Relaxed surfaces of NaC6 (Pmmm)

Miller indices refer to the conventional cell with roughly a = 7.5 Å, b = 4.3 Å, c = 4.6 Å. A slab's termination, or an adsorbate's site, needn't be the most stable one. Unless it was free, the lattice is the bulk crystal's, which may come from another functional.

A (001) slab (36 C and 6 Na atoms), relaxed in r2SCAN with the first 14 atoms held:
42
Lattice="4.3033 0 0 0 7.4659 0 0 0 26.4201" pbc="T T F"
Na 0 1.656 12.05
Na 0 5.81 12.05
C 0.72 0 14.37
C 3.583 0 14.37
C 1.436 1.247 14.37
C 2.867 1.247 14.37
C 0.722 2.495 14.37
C 3.581 2.495 14.37
C 1.437 3.733 14.37
C 2.866 3.733 14.37
C 0.722 4.971 14.37
C 3.581 4.971 14.37
C 1.436 6.219 14.37
C 2.867 6.219 14.37
Na 0 1.827 7.071
Na 0 5.638 7.071
C 0.72 2.492 9.733
C 3.583 2.492 9.733
C 1.438 3.733 9.742
C 2.865 3.733 9.742
C 0.72 4.974 9.733
C 3.583 4.974 9.733
C 0.719 0 9.807
C 3.584 0 9.807
C 1.437 1.246 9.782
C 2.867 1.246 9.782
C 1.437 6.22 9.782
C 2.867 6.22 9.782
Na 0 1.629 16.634
Na 0 5.837 16.634
C 0.718 0 18.867
C 3.585 0 18.867
C 1.436 1.247 18.893
C 2.868 1.247 18.893
C 0.72 2.492 18.938
C 3.583 2.492 18.938
C 1.435 3.733 18.936
C 2.869 3.733 18.936
C 0.72 4.974 18.938
C 3.583 4.974 18.938
C 1.436 6.219 18.893
C 2.868 6.219 18.893

A (001) slab (72 C and 12 Na atoms), relaxed in r2SCAN with the first 32 atoms held:
84
Lattice="4.3033 0 0 0 14.9318 0 0 0 28.7401" pbc="T T F"
Na 0 1.656 12.05
Na 0 5.81 12.05
Na 0 9.122 12.05
Na 0 13.276 12.05
C 0.72 0 14.37
C 3.583 0 14.37
C 1.436 1.247 14.37
C 2.867 1.247 14.37
C 0.722 2.495 14.37
C 3.581 2.495 14.37
C 1.437 3.733 14.37
C 2.866 3.733 14.37
C 0.722 4.971 14.37
C 3.581 4.971 14.37
C 1.436 6.219 14.37
C 2.867 6.219 14.37
C 0.72 7.466 14.37
C 3.583 7.466 14.37
C 1.436 8.713 14.37
C 2.867 8.713 14.37
C 0.722 9.961 14.37
C 3.581 9.961 14.37
C 1.437 11.199 14.37
C 2.866 11.199 14.37
C 0.722 12.437 14.37
C 3.581 12.437 14.37
C 1.436 13.685 14.37
C 2.867 13.685 14.37
Na 0 1.656 16.69
Na 0 5.81 16.69
Na 0 9.122 16.69
Na 0 13.276 16.69
Na 0 5.828 7.202
Na 0 9.104 7.202
C 0.72 2.487 9.726
C 3.584 2.487 9.726
C 1.437 3.726 9.726
C 2.866 3.726 9.726
C 0.72 4.97 9.723
C 3.584 4.97 9.723
C 0.72 9.962 9.723
C 3.584 9.962 9.723
C 1.437 11.206 9.726
C 2.866 11.206 9.726
C 0.72 12.445 9.726
C 3.584 12.445 9.726
C 0.719 0 9.805
C 3.584 0 9.805
C 1.435 1.245 9.776
C 2.868 1.245 9.776
C 1.438 6.218 9.78
C 2.866 6.218 9.78
C 0.718 7.466 9.808
C 3.585 7.466 9.808
C 1.438 8.714 9.78
C 2.866 8.714 9.78
C 1.435 13.687 9.776
C 2.868 13.687 9.776
C 0.718 0 18.932
C 3.585 0 18.932
C 0.719 7.466 18.935
C 3.584 7.466 18.935
C 1.438 1.248 18.961
C 2.866 1.248 18.961
C 0.72 2.496 19.017
C 3.584 2.496 19.017
C 1.437 3.74 19.014
C 2.866 3.74 19.014
C 0.72 4.979 19.014
C 3.584 4.979 19.014
C 1.435 6.221 18.964
C 2.868 6.221 18.964
C 1.435 8.711 18.964
C 2.868 8.711 18.964
C 0.72 9.953 19.014
C 3.584 9.953 19.014
C 1.437 11.192 19.014
C 2.866 11.192 19.014
C 0.72 12.436 19.017
C 3.584 12.436 19.017
C 1.438 13.684 18.961
C 2.866 13.684 18.961
Na 0 1.638 21.539
Na 0 13.293 21.539
